Relaxed surfaces of WHf4NC4 (I4/m)

Miller indices refer to the conventional cell with roughly a = 7.2 Å, c = 4.6 Å. A slab's termination, or an adsorbate's site, needn't be the most stable one. Unless it was free, the lattice is the bulk crystal's, which may come from another functional.

A (001) slab (20 C, 20 Hf, 5 N and 5 W atoms), relaxed in r2SCAN+rVV10:
50
Lattice="7.1687 0 0 0 7.1687 0 0 0 24.1499" pbc="T T F"
C 5.092 0.707 7.478
C 0.707 2.077 7.478
C 6.461 5.092 7.478
C 2.077 6.461 7.478
Hf 2.861 1.429 7.571
Hf 5.739 2.861 7.571
N 3.584 3.584 7.561
Hf 1.429 4.308 7.571
Hf 4.308 5.739 7.571
W 0 0 7.784
N 0 0 9.847
Hf 5.01 0.708 9.817
C 2.867 1.47 9.76
Hf 0.708 2.159 9.817
C 5.698 2.867 9.76
W 3.584 3.584 9.79
C 1.47 4.302 9.76
Hf 6.461 5.01 9.817
C 4.302 5.698 9.76
Hf 2.159 6.461 9.817
W 0 0 12.075
C 5.05 0.722 12.075
Hf 2.896 1.452 12.075
C 0.722 2.119 12.075
Hf 5.717 2.896 12.075
N 3.584 3.584 12.075
Hf 1.452 4.273 12.075
C 6.447 5.05 12.075
Hf 4.273 5.717 12.075
C 2.119 6.447 12.075
N 0 0 14.303
Hf 5.01 0.708 14.333
Hf 0.708 2.159 14.333
Hf 6.461 5.01 14.333
Hf 2.159 6.461 14.333
C 2.867 1.47 14.39
C 5.698 2.867 14.39
W 3.584 3.584 14.36
C 1.47 4.302 14.39
C 4.302 5.698 14.39
W 0 0 16.366
Hf 2.861 1.429 16.579
Hf 5.739 2.861 16.579
N 3.584 3.584 16.588
Hf 1.429 4.308 16.579
Hf 4.308 5.739 16.579
C 5.092 0.707 16.672
C 0.707 2.077 16.672
C 6.461 5.092 16.672
C 2.077 6.461 16.672

A (310) slab (20 C, 20 Hf, 5 N and 5 W atoms), relaxed in r2SCAN+rVV10:
50
Lattice="4.575 0 0 2.2875 11.3348 0 0 0 24.1448" pbc="T T F"
C 4.575 0.124 7.517
C 4.575 4.372 7.479
C 2.287 6.796 7.478
C 4.575 9.091 7.524
Hf 2.287 0.041 7.614
N 2.287 2.259 7.613
Hf 2.287 4.467 7.628
Hf 4.575 6.801 7.563
Hf 2.287 9.081 7.618
W 4.575 2.259 7.794
N 2.288 9.06 9.733
C 4.575 2.28 9.797
C 2.287 4.518 9.794
Hf 2.287 6.809 9.814
C 4.575 6.828 9.756
W 4.575 9.058 9.829
C 4.575 11.298 9.768
Hf 2.288 2.253 9.855
Hf 4.575 4.584 9.881
Hf 2.288 11.287 9.893
C 2.287 6.766 12.024
Hf 2.287 9.056 12.043
C 4.575 9.085 12.042
Hf 2.288 0.012 12.102
C 2.288 2.302 12.121
Hf 4.575 2.266 12.072
W 2.287 4.534 12.072
N 4.575 4.534 12.072
Hf 4.575 6.801 12.072
C 2.287 11.318 12.103
W 4.575 0.01 14.316
Hf 2.288 2.259 14.331
Hf 4.575 4.484 14.264
Hf 2.287 6.815 14.29
C 4.575 6.788 14.348
Hf 4.575 9.116 14.251
N 2.287 0.007 14.412
C 4.575 2.24 14.389
C 2.288 4.55 14.35
C 2.287 9.105 14.377
W 4.575 6.809 16.35
Hf 2.288 4.6 16.517
N 2.288 6.809 16.532
Hf 2.288 9.026 16.531
Hf 4.575 11.322 16.527
Hf 4.575 2.267 16.582
C 4.575 8.944 16.628
C 2.288 11.311 16.621
C 2.287 2.271 16.667
C 4.575 4.696 16.666
